Relaxed crystal structures

LiIr(SO4)2 (C2/m), relaxed in r2SCAN:
{"group": "C2/m", "cell": {"a": 7.92, "b": 5.177, "c": 6.522, "beta": 92.03}, "sites": [["Li", "2a", 0, 0, 0], ["Ir", "2c", 0, 0, 0.5], ["S", "4i", 0.346, 0, 0.2663], ["O", "4i", 0.2415, 0, 0.0827], ["O", "4i", 0.2547, 0, 0.4611], ["O", "8j", 0.04, 0.2654, 0.7329]]}

LiFe(SO4)2 (P21/c), relaxed in r2SCAN:
{"group": "P2_1/c", "cell": {"a": 4.818, "b": 8.414, "c": 7.919, "beta": 121.98}, "sites": [["Fe", "2a", 0, 0, 0], ["Li", "2d", 0.5, 0, 0.5], ["S", "4e", 0.3019, 0.1795, 0.7624], ["O", "4e", 0.0431, 0.1289, 0.8001], ["O", "4e", 0.2554, 0.1075, 0.5848], ["O", "4e", 0.2887, 0.3569, 0.7413], ["O", "4e", 0.6253, 0.14, 0.943]]}

AgSO4 (C2/c), relaxed in r2SCAN:
{"group": "C2/c", "cell": {"a": 8.016, "b": 5.268, "c": 8.034, "beta": 96.32}, "sites": [["Ag", "4c", 0.25, 0.25, 0], ["S", "4e", 0, 0.0956, 0.25], ["O", "8f", 0.0098, 0.2548, 0.0987], ["O", "8f", 0.8454, 0.9388, 0.2284]]}

Fe3Mo(SO4)6 (R3), relaxed in r2SCAN:
{"group": "R3", "cell": {"a": 8.318, "c": 22.51}, "sites": [["Fe", "3a", 0, 0, 0.1503], ["Fe", "3a", 0, 0, 0.85], ["Fe", "3a", 0, 0, 0.6434], ["Mo", "3a", 0, 0, 0.3555], ["S", "9b", 0.2894, -0.0047, 0.2479], ["S", "9b", 0.7129, -0.0028, 0.7507], ["O", "9b", 0.1435, 0.9186, 0.202], ["O", "9b", 0.2108, 0.0097, 0.3053], ["O", "9b", 0.4386, 0.183, 0.232], ["O", "9b", 0.3653, 0.871, 0.2553], ["O", "9b", 0.856, 0.0779, 0.7974], ["O", "9b", 0.7935, 0.9844, 0.694], ["O", "9b", 0.5626, 0.8113, 0.7671], ["O", "9b", 0.6346, 0.1218, 0.7437]]}

CuCr(SO4)3 (R-3), relaxed in r2SCAN:
{"group": "R-3", "cell": {"a": 8.1, "c": 22.015}, "sites": [["Cu", "6c", 0, 0, 0.1523], ["Cr", "6c", 0, 0, 0.3564], ["S", "18f", 0.2881, -0.0014, 0.2491], ["O", "18f", 0.1414, 0.909, 0.2011], ["O", "18f", 0.202, 0.0039, 0.3076], ["O", "18f", 0.4358, 0.1939, 0.2349], ["O", "18f", 0.3723, 0.8745, 0.256]]}

CuCr2O4(SO4)2 (P-1), relaxed in r2SCAN:
{"group": "P-1", "cell": {"a": 8.755, "b": 8.766, "c": 8.927, "alpha": 55.63, "beta": 55.67, "gamma": 56.13}, "sites": [["Cu", "2i", 0.1354, 0.1506, 0.1653], ["Cr", "2i", 0.3529, 0.372, 0.347], ["Cr", "2i", 0.5383, 0.9548, 0.2517], ["S", "2i", 0.2534, 0.5288, 0.9658], ["S", "2i", 0.9645, 0.2471, 0.5377], ["O", "2i", 0.3297, 0.9614, 0.2868], ["O", "2i", 0.4926, 0.1357, 0.2986], ["O", "2i", 0.6972, 0.9752, 0.0306], ["O", "2i", 0.6244, 0.7412, 0.4104], ["O", "2i", 0.2912, 0.3276, 0.9973], ["O", "2i", 0.2986, 0.5239, 0.1054], ["O", "2i", 0.049, 0.6599, 0.9848], ["O", "2i", 0.3905, 0.6049, 0.7667], ["O", "2i", 0.9609, 0.2806, 0.3575], ["O", "2i", 0.1096, 0.3171, 0.4934], ["O", "2i", 1.0138, 0.0382, 0.6666], ["O", "2i", 0.7665, 0.3658, 0.638]]}

FeMo2O4(SO4)2 (P-1), relaxed in r2SCAN:
{"group": "P-1", "cell": {"a": 9.045, "b": 9.099, "c": 9.377, "alpha": 55.88, "beta": 56.11, "gamma": 56.67}, "sites": [["Fe", "2i", 0.1223, 0.1428, 0.173], ["Mo", "2i", 0.3505, 0.3871, 0.3331], ["Mo", "2i", 0.539, 0.9536, 0.2492], ["S", "2i", 0.2517, 0.5247, 0.9685], ["S", "2i", 0.9665, 0.243, 0.5346], ["O", "2i", 0.3226, 0.9671, 0.2778], ["O", "2i", 0.4947, 0.1547, 0.2753], ["O", "2i", 0.7175, 0.9445, 0.0326], ["O", "2i", 0.6139, 0.7455, 0.4279], ["O", "2i", 0.2676, 0.3287, 1.0359], ["O", "2i", 0.2866, 0.548, 0.0908], ["O", "2i", 0.064, 0.6582, 0.959], ["O", "2i", 0.3983, 0.5684, 0.7812], ["O", "2i", 0.9603, 0.2555, 0.3748], ["O", "2i", 0.1055, 0.3224, 0.475], ["O", "2i", 0.0171, 0.0454, 0.6644], ["O", "2i", 0.7778, 0.3554, 0.6321]]}

AgCr2O4(SO4)2 (P-1), relaxed in r2SCAN:
{"group": "P-1", "cell": {"a": 9.179, "b": 8.853, "c": 9.308, "alpha": 54.77, "beta": 54.72, "gamma": 56.38}, "sites": [["Ag", "2i", 0.1313, 0.1398, 0.1746], ["Cr", "2i", 0.3445, 0.3739, 0.3393], ["Cr", "2i", 0.56, 0.9414, 0.2609], ["S", "2i", 0.2832, 0.5105, 0.9692], ["S", "2i", 0.9634, 0.26, 0.5288], ["O", "2i", 0.3941, 0.9015, 0.2915], ["O", "2i", 0.4753, 0.1433, 0.2998], ["O", "2i", 0.7199, 0.9639, 0.0487], ["O", "2i", 0.6592, 0.7513, 0.4232], ["O", "2i", 0.3256, 0.3038, 1.0161], ["O", "2i", 0.3272, 0.5222, 0.0952], ["O", "2i", 0.0898, 0.6288, 0.9894], ["O", "2i", 0.4169, 0.5892, 0.772], ["O", "2i", 0.9304, 0.2653, 0.3885], ["O", "2i", 0.101, 0.3601, 0.4291], ["O", "2i", 0.0324, 0.0597, 0.6573], ["O", "2i", 0.7792, 0.3702, 0.6406]]}

CuCr2O4(SO4)2 (P-1), relaxed in r2SCAN:
{"group": "P-1", "cell": {"a": 8.739, "b": 8.86, "c": 8.923, "alpha": 55.02, "beta": 55.53, "gamma": 55.74}, "sites": [["Cr", "2i", 0.1411, 0.1492, 0.1656], ["Cu", "2i", 0.3474, 0.3739, 0.344], ["Cr", "2i", 0.5442, 0.9487, 0.2527], ["S", "2i", 0.2534, 0.5307, 0.9625], ["S", "2i", 0.9627, 0.2416, 0.5443], ["O", "2i", 0.32, 0.9741, 0.2893], ["O", "2i", 0.5162, 0.1191, 0.2937], ["O", "2i", 0.7006, 0.9644, 0.0254], ["O", "2i", 0.6262, 0.735, 0.4079], ["O", "2i", 0.293, 0.3268, 1.0021], ["O", "2i", 0.284, 0.5339, 0.1066], ["O", "2i", 0.0446, 0.6539, 0.9761], ["O", "2i", 0.386, 0.6105, 0.7643], ["O", "2i", 0.9732, 0.2782, 0.3538], ["O", "2i", 0.1093, 0.2992, 0.513], ["O", "2i", 0.0099, 0.0271, 0.6683], ["O", "2i", 0.7624, 0.3537, 0.6428]]}

CuCr2O4(SO4)2 (P21/c), relaxed in r2SCAN:
{"group": "P2_1/n", "cell": {"a": 8.25, "b": 8.682, "c": 11.438, "beta": 88.77}, "sites": [["Cu", "4e", 0.2565, 0.4593, 0.3766], ["Cr", "4e", 0.2616, 0.0385, 0.6209], ["Cr", "4e", 0.456, 0.2519, -0.0087], ["S", "4e", 0.3892, 0.1172, 0.3506], ["S", "4e", 0.38, 0.3862, 0.6417], ["O", "4e", 0.378, 0.0997, 0.4792], ["O", "4e", 0.266, 0.4207, 0.5475], ["O", "4e", 0.3863, 0.2828, 0.321], ["O", "4e", 0.3364, 0.2332, 0.691], ["O", "4e", 0.5485, 0.0579, 0.3092], ["O", "4e", 0.55, 0.3892, 0.6018], ["O", "4e", 0.2592, 0.028, 0.2959], ["O", "4e", 0.358, 0.5037, 0.7344], ["O", "4e", 0.3898, 0.1246, 0.0845], ["O", "4e", 0.2996, 0.3467, 0.9369], ["O", "4e", 0.5738, 0.3717, 0.0612], ["O", "4e", 0.5571, 0.175, 0.8816]]}

CuCr2O4(SO4)2 (P21/c), relaxed in r2SCAN:
{"group": "P2_1/c", "cell": {"a": 8.321, "b": 11.528, "c": 8, "beta": 87.54}, "sites": [["Cu", "4e", 0.585, 0.1008, 0.2635], ["Cr", "4e", 0.9001, 0.9075, 0.2618], ["Cr", "4e", 0.2444, -0.0106, 0.0908], ["S", "4e", -0.0231, 0.1697, 0.3913], ["S", "4e", 0.5489, 0.8257, 0.3913], ["O", "4e", 0.1425, 0.0755, -0.0299], ["O", "4e", 0.3639, 0.9132, -0.0305], ["O", "4e", 0.3462, 0.0575, 0.2238], ["O", "4e", 0.1096, 0.9113, 0.218], ["O", "4e", 0.0865, 0.1018, 0.4995], ["O", "4e", 0.4342, 0.8938, 0.4996], ["O", "4e", 0.8916, 0.0807, 0.2868], ["O", "4e", 0.6585, 0.9187, 0.2982], ["O", "4e", 0.0843, 0.2378, 0.2723], ["O", "4e", 0.4527, 0.7713, 0.2615], ["O", "4e", 0.8635, 0.238, 0.4868], ["O", "4e", 0.6506, 0.7497, 0.4789]]}
